Relaxed structures: amorphous Ge22Si9Te69

A learned potential made each cell by melting and quenching, and set its density. DFT then relaxed only the atoms.

A cell of the glass (Ge18Si7Te56), relaxed in r2SCAN-D3:
81
Lattice="14.1792 0 0 0 14.1792 0 0 0 14.1792" pbc="T T T"
Te 12.045 5.281 0.017
Te 9.8 11.693 0.201
Te 8.721 7.864 0.337
Ge 3.971 3.152 0.753
Te 1.572 6.4 0.976
Te 0.405 12.425 1.405
Te 6.923 0.267 1.547
Ge 3.683 0.793 1.681
Te 1.423 2.529 1.676
Te 4.164 5.609 1.726
Si 1.965 10.464 1.9
Te 7.261 5.118 2.223
Te 4.265 11.374 2.282
Te 11.322 5.576 2.641
Te 11.244 14.064 2.576
Te 11.247 9.846 2.876
Ge 12.778 12.023 3.201
Te 13.012 7.719 3.303
Te 8.771 2.887 3.563
Te 7.568 10.663 3.949
Ge 7.085 13.226 3.957
Te 1.396 9.461 4.12
Si 1.855 2.992 4.153
Te 4.667 7.974 4.211
Te 7.241 6.931 4.303
Te 0.873 5.267 4.633
Te 4.239 3.337 4.992
Ge 11.305 0.417 5.104
Te 3.267 11.753 5.072
Ge 3.318 5.887 5.327
Ge 9.988 10.599 5.278
Te 5.009 14.089 5.288
Te 0.804 1.176 5.528
Te 8.636 0.579 5.69
Te 12.483 2.642 5.804
Te 9.635 4.049 5.875
Te 12.548 12.408 5.96
Te 10.08 8.358 6.636
Ge 12.821 8.326 6.781
Te 2.391 7.596 7.276
Te 8.726 12.229 7.282
Te 1.787 11.887 7.698
Te 12.806 5.833 7.943
Te 6.271 6.746 7.887
Te 10.997 12.933 8.504
Te 2.383 3.831 8.563
Si 1.01 5.948 8.757
Te 5.363 10.274 9.114
Te 12.783 9.677 9.259
Ge 4.248 7.659 9.403
Ge 1.274 9.547 9.447
Te 14.031 0.459 9.542
Te 4.462 0.351 9.635
Te 6.741 3.3 9.593
Te 10.523 2.336 9.687
Ge 3.428 12.122 9.695
Ge 7.247 5.805 10.13
Si 1.351 2.349 10.352
Te 9.871 6.108 10.61
Te 9.04 9.966 10.738
Ge 12.62 7.586 11.006
Si 12.497 1.693 11.136
Te 1.147 6.999 11.077
Ge 8.475 2.355 11.295
Ge 6.56 9.517 11.407
Te 1.803 11.246 11.511
Te 8.051 13.87 11.455
Si 3.192 1.516 11.559
Te 13.943 3.657 11.795
Te 5.846 7.032 12.039
Ge 10.672 12.825 11.955
Te 4.01 3.741 12.404
Te 12.477 9.368 13.108
Si 9.987 9.482 13.059
Ge 9.678 5.778 13.192
Te 11.812 0.663 13.278
Te 3.078 14.01 13.407
Te 5.666 10.788 13.529
Te 8.37 3.532 13.636
Ge 7.431 12.708 13.81
Te 2.107 8.859 14.069

A cell of the glass (Ge17Si7Te54), relaxed in r2SCAN-D3:
78
Lattice="14.003 0 0 0 14.003 0 0 0 14.003" pbc="T T T"
Ge 1.299 7.262 0.144
Te 11.994 0.734 0.26
Ge 1.78 9.806 0.57
Si 4.95 2.971 0.68
Te 5.67 9.521 0.711
Te 8.882 11.576 0.763
Si 7.586 1.132 0.854
Te 5.138 0.424 1.053
Te 7.337 3.623 1.209
Te 13.74 11.339 1.231
Te 12.741 7.058 1.331
Te 9.925 9.302 1.826
Te 3.424 4.361 2.124
Te 3.6 10.044 2.472
Te 8.238 7.212 2.601
Te 8.901 13.905 2.6
Te 13.844 4.986 2.841
Te 1.283 1.33 3.325
Te 9.89 3.305 3.736
Ge 0.123 11.358 3.787
Ge 3.481 2.604 4.084
Te 5.995 2.034 4.453
Ge 11.853 4.872 4.55
Te 11.666 11.61 4.546
Te 0.974 9.04 4.628
Te 11.583 1.346 4.806
Ge 1.437 13.203 4.801
Te 3.951 12.553 4.944
Ge 8.943 7.542 5.092
Te 11.502 7.303 5.402
Te 8.588 10.129 5.542
Te 2.425 3.271 6.337
Te 7.351 5.959 6.355
Te 12.551 3.321 6.523
Ge 5.764 1.627 6.999
Ge 12.382 11.904 7.017
Si 0.968 9.1 7.186
Te 0.425 13.493 7.217
Te 1.308 6.629 7.339
Ge 3.955 7.682 7.332
Te 4.407 13.427 7.525
Te 6.801 10.137 7.766
Te 8.22 1.961 7.917
Te 4.621 3.784 7.925
Te 10.191 12.674 8.234
Te 12.756 9.648 8.252
Ge 9.473 9.93 8.265
Te 2.964 10.074 8.323
Ge 8.217 6.049 8.795
Te 10.753 6.358 9.317
Te 1.667 1.915 9.696
Te 4.464 6.558 9.817
Te 7.513 3.727 9.877
Te 11.493 2.211 10.184
Ge 6.868 7.584 10.285
Te 1.042 5.333 10.498
Te 4.999 13.824 10.713
Te 5.954 10.125 10.765
Ge 10.797 12.82 10.983
Te 13.429 12.129 11.102
Si 13.746 2.122 11.303
Te 0.852 7.916 11.479
Ge 3.621 8.67 11.468
Te 9.549 10.297 11.535
Si 3.259 1.368 11.623
Si 10.253 6.473 11.823
Te 4.429 3.539 12.295
Te 8.21 0.822 12.433
Si 13.705 0.175 12.527
Te 7.826 6.599 12.52
Te 11.508 8.633 12.476
Te 2.805 11.161 12.485
Ge 10.487 2.235 12.63
Te 0.459 3.952 12.893
Ge 5.387 12.014 12.885
Te 1.991 0.331 13.594
Te 10.927 4.737 13.599
Te 4.501 7.249 13.62

A cell of the glass (Ge18Si7Te55), relaxed in r2SCAN-D3:
80
Lattice="14.1145 0 0 0 14.1145 0 0 0 14.1145" pbc="T T T"
Ge 10.587 3.749 0.025
Si 7.875 9.108 0.009
Ge 13.692 1.992 0.143
Ge 3.891 9.536 0.181
Te 8.602 11.48 0.249
Te 6.675 5.184 0.324
Te 9.619 7.323 0.379
Te 7.992 2.818 0.792
Te 13.151 11.524 0.879
Te 1.918 7.544 1.383
Te 6.052 8.53 1.583
Ge 0.751 5.204 2.02
Te 2.205 11.585 2.024
Te 2.552 3.26 2.158
Te 13.931 1.509 2.709
Te 4.844 0.595 3.036
Te 12.057 7.625 2.965
Ge 11.872 12.576 2.967
Te 8.567 0.441 3.111
Ge 11.2 1.073 3.21
Te 10.686 3.861 3.264
Ge 1.696 9.363 3.314
Ge 12.879 5.205 3.582
Ge 1.945 13.672 3.775
Te 10.283 10.648 3.87
Te 5.65 3.857 4.315
Te 8.257 7.099 4.547
Si 3.158 3.678 4.591
Si 8.827 12.536 4.624
Te 13.68 8.94 4.729
Te 6.643 11.349 4.827
Te 13.522 12.747 5.135
Si 5.271 13.428 5.124
Te 5.649 6.571 5.218
Te 2.216 5.942 5.279
Te 3.428 9.595 5.356
Ge 11.679 0.504 5.618
Te 13.828 4.966 5.985
Te 3.099 12.298 6.052
Te 2.186 1.877 6.174
Te 8.55 3.614 6.67
Te 9.693 13.455 6.842
Te 6.348 0.762 6.912
Te 9.336 6.29 6.961
Te 12.409 2.002 7.604
Ge 4.211 1.928 7.84
Te 10.063 9.645 7.964
Te 0.324 10.089 8.013
Te 4.72 4.443 8.338
Si 10.209 2.958 8.431
Te 12.349 8.559 8.999
Te 0.318 12.599 9.063
Te 1.51 6.957 9.504
Te 3.836 10.363 9.523
Te 7.259 12.352 9.53
Te 11.021 4.97 9.747
Te 0.761 3.016 9.933
Te 3.87 0.348 9.973
Ge 2.75 4.711 10.046
Te 9.051 1.58 10.233
Ge 9.198 10.733 10.222
Ge 6.159 2.619 10.96
Si 2.649 8.628 10.998
Ge 2.061 12.092 11.081
Ge 5.819 10.965 11.164
Te 11.222 12.064 11.167
Si 2.363 1.804 11.419
Te 7.505 8.914 11.465
Ge 9.658 3.757 11.684
Te 7.253 5.081 11.672
Te 0.978 9.902 12.32
Te 3.711 3.761 12.351
Te 4.437 7.606 12.402
Te 11.237 8.501 12.638
Te 1.375 0.3 13.179
Te 6.697 1.075 13.191
Te 4.913 11.905 13.364
Te 11.352 1.232 13.55
Ge 11.034 10.976 13.532
Te 13.854 4.585 13.758

A cell of the glass (Ge17Si7Te54), relaxed in r2SCAN-D3:
78
Lattice="14.003 0 0 0 14.003 0 0 0 14.003" pbc="T T T"
Te 12.237 7.845 0.398
Te 10.356 11.423 0.659
Te 3.862 13.423 0.979
Te 6.336 2.64 1.235
Te 1.547 10.34 1.315
Te 8.718 9.293 1.468
Te 6.135 6.735 1.599
Te 11.517 4.699 2.305
Te 6.826 12.19 2.349
Te 3.921 5.367 2.515
Ge 12.83 2.261 2.696
Te 1.658 7.051 2.661
Te 9.677 0.813 2.753
Ge 7.045 0.726 2.9
Te 1.628 2.589 3.028
Si 9.028 9.466 3.999
Te 13.457 13.269 4.026
Te 3.62 12.929 4.212
Ge 5.873 6.328 4.334
Si 1.585 0.507 4.44
Te 12.788 8.29 4.467
Te 9.065 7.041 4.769
Te 11.162 10.508 4.783
Ge 9.944 1.996 5.036
Si 2.321 7.847 4.969
Te 4.635 8.662 5.035
Te 7.353 11.132 4.963
Te 6.129 1.388 5.273
Te 12.324 3.02 5.285
Te 7.869 3.533 5.383
Te 0.911 9.958 5.408
Te 1.444 5.899 6.272
Ge 12.875 0.333 6.513
Te 9.894 13.832 6.516
Te 3.325 11.579 6.665
Te 1.641 1.446 6.777
Ge 9.496 7.794 7.29
Te 5.37 5.412 7.579
Te 7.749 9.581 7.806
Te 13.496 11.864 7.803
Te 11.818 8.605 8.171
Ge 1.753 13.15 8.229
Ge 3.001 6.144 8.305
Si 9.982 0.916 8.799
Te 11.726 2.722 8.848
Te 8.733 5.858 8.947
Ge 6.359 7.389 9.134
Te 5.931 12.233 9.198
Te 3.09 8.619 9.257
Te 7.798 1.858 9.592
Te 1.693 4.356 9.674
Te 12.472 6.584 9.919
Te 10.204 12.862 10.257
Si 7.736 13.486 10.466
Ge 10.095 6.837 11.013
Te 13.943 0.44 11.17
Te 4.699 1.677 11.337
Ge 12.115 2.237 11.388
Te 2.494 12.075 11.355
Te 9.296 9.271 11.52
Ge 3.357 3.875 11.573
Ge 5.082 11.692 11.611
Te 5.235 5.727 11.69
Ge 3.744 7.873 11.675
Te 13.309 10.377 11.661
Te 13.023 4.475 12.346
Te 6.9 13.158 12.822
Te 1.658 7.013 12.906
Te 5.393 9.459 12.886
Te 8.979 5.61 13.02
Si 11.272 9.726 13.021
Te 10.393 1.625 13.256
Si 0.313 9.027 13.544
Te 2.121 3.269 13.811
Ge 4.242 1.762 13.919
Ge 10.933 4.138 13.895
Ge 1.708 12.47 13.858
Te 13.552 13.918 13.879

A cell of the glass (Ge17Si7Te54), relaxed in r2SCAN-D3:
78
Lattice="14.003 0 0 0 14.003 0 0 0 14.003" pbc="T T T"
Te 5.074 10.552 0.196
Te 12.971 9.813 0.252
Te 4.88 1.217 0.443
Te 8.569 12.107 0.516
Te 12.485 0.115 0.612
Si 6.686 5.343 0.606
Ge 13.26 7.273 0.759
Ge 2.436 0.508 0.873
Te 0.903 2.665 0.981
Te 7.449 7.719 0.972
Te 11.097 5.86 1.254
Te 9.911 1.797 1.723
Te 1.465 7.027 2.114
Te 7.021 3.899 2.637
Si 9.03 13.585 2.558
Ge 9.353 7.239 2.697
Te 4.078 10.598 2.75
Te 2.548 3.54 3.017
Ge 4.842 1.559 3.114
Te 10.006 9.727 3.092
Te 2.58 13.619 3.345
Te 4.822 7.906 3.502
Te 6.941 13.628 3.813
Te 13.956 10.2 4.126
Te 10.844 12.947 4.25
Si 0.536 7.738 4.318
Te 13.232 1.991 4.542
Ge 6.184 5.493 4.709
Ge 1.857 1.771 4.939
Si 11.748 9.226 4.865
Te 12.297 6.774 4.981
Te 8.715 6.36 5.158
Te 7.2 10.446 5.574
Si 3.948 8.254 5.836
Te 8.68 2.296 5.978
Te 3.148 10.642 6.117
Te 1.905 6.841 6.239
Ge 9.421 11.855 6.185
Te 6.256 3.45 6.558
Te 5.102 0.258 6.687
Te 12.737 1.063 7.091
Ge 8.129 8.398 7.133
Te 11.064 10.052 7.148
Te 0.371 12.813 7.101
Ge 5.324 11.662 7.151
Te 5.569 7.58 7.622
Te 2.254 3.029 7.936
Te 8.866 13.352 8.245
Te 10 2.921 8.361
Si 3.599 1.031 8.597
Te 12.999 5.449 8.931
Te 9.15 5.492 9.076
Te 1.991 13.176 9.328
Te 8.219 11.038 9.674
Te 5.472 11.265 9.734
Te 3.12 6.14 9.938
Te 0.463 9.317 10.25
Ge 0.586 6.72 10.477
Te 13.752 1.335 10.595
Ge 6.902 4.904 10.587
Te 4.633 1.782 10.74
Ge 2.416 3.398 10.695
Ge 11.229 5.733 10.998
Te 10.403 8.403 11.144
Te 12.011 11.96 11.083
Te 6.784 7.548 11.259
Te 9.477 0.976 11.593
Te 11.65 2.736 11.847
Si 12.484 9.55 11.812
Ge 4.361 7.143 12.065
Ge 13.839 13.462 12.462
Te 3.108 9.337 12.709
Te 0.127 5.676 12.844
Te 8.369 4.339 12.957
Te 2.23 12.686 12.989
Ge 10.562 13.072 13.145
Te 4.325 5.107 13.735
Ge 7.963 1.738 13.792

A cell of the glass (Ge18Si7Te55), relaxed in r2SCAN-D3:
80
Lattice="14.1145 0 0 0 14.1145 0 0 0 14.1145" pbc="T T T"
Te 6.358 0.557 0.069
Te 2.503 0.819 0.239
Ge 6.849 3.108 0.224
Te 8.79 7.965 0.297
Ge 10.106 0.176 0.48
Ge 0.593 2.635 0.656
Te 12.923 9.403 0.81
Te 9.053 11.782 0.88
Ge 9.667 5.49 1.133
Ge 0.832 12.748 1.094
Te 4.969 7.201 1.245
Te 1.616 4.871 1.684
Te 5.515 9.851 1.701
Te 12.167 5.404 1.823
Ge 11.017 10.647 2.063
Te 13.355 1.208 2.362
Ge 6.799 3.292 2.716
Te 9.825 8.546 3.175
Te 3.87 13.119 3.153
Te 8.27 5.371 3.396
Ge 7.406 9.631 3.541
Te 1.777 10.083 3.539
Te 4.351 3.195 3.618
Te 7.607 1.062 3.784
Te 11.809 12.331 3.827
Si 5.121 0.839 4.331
Te 0.979 2.423 4.527
Ge 3.178 7.946 4.638
Te 7.791 11.842 4.849
Ge 13.777 10.955 4.868
Te 1.172 6.036 5.048
Te 6.386 8.18 5.426
Te 12.185 5.185 5.573
Ge 3.249 12.198 5.625
Te 11.17 1.203 5.742
Te 12.787 8.887 5.951
Ge 13.754 1.018 6.189
Te 9.436 4.572 6.249
Ge 5.705 10.744 6.17
Ge 10.196 9.566 6.358
Te 5.441 4.783 6.582
Te 4.594 0.277 6.702
Te 0.467 12.685 6.719
Si 1.902 5.849 7.437
Te 2.949 8.221 7.452
Te 3.194 3.707 7.781
Ge 12.829 4.3 7.961
Te 10.287 11.769 8.067
Te 10.45 0.98 8.342
Te 0.068 2.112 8.549
Te 10.231 7.886 8.594
Te 6.816 10.234 8.653
Te 6.573 5.968 8.836
Te 10.351 3.914 8.896
Ge 5.111 8.103 9.077
Te 0.104 6.138 9.201
Te 3.188 11.58 9.397
Si 11.256 9.951 9.546
Te 6.39 0.25 9.697
Te 13.795 9.881 9.663
Si 5.568 12.014 10.041
Te 13.698 12.494 10.619
Te 3.751 7.984 11.314
Si 1.952 12.463 11.441
Te 2.507 0.818 11.604
Te 10.288 10.672 11.748
Te 11.666 6.594 11.79
Te 7.815 7.193 11.788
Te 9.706 0.307 11.851
Si 7.304 13.868 11.99
Te 6.365 11.523 12.355
Te 13.425 3.213 12.595
Ge 5.495 6.688 12.803
Te 4.96 4.121 12.856
Ge 11.117 8.715 13.186
Te 2.315 11.163 13.506
Te 9.285 3.565 13.579
Si 13.083 5.52 13.553
Te 1.221 6.653 13.739
Te 12.767 13.824 13.879
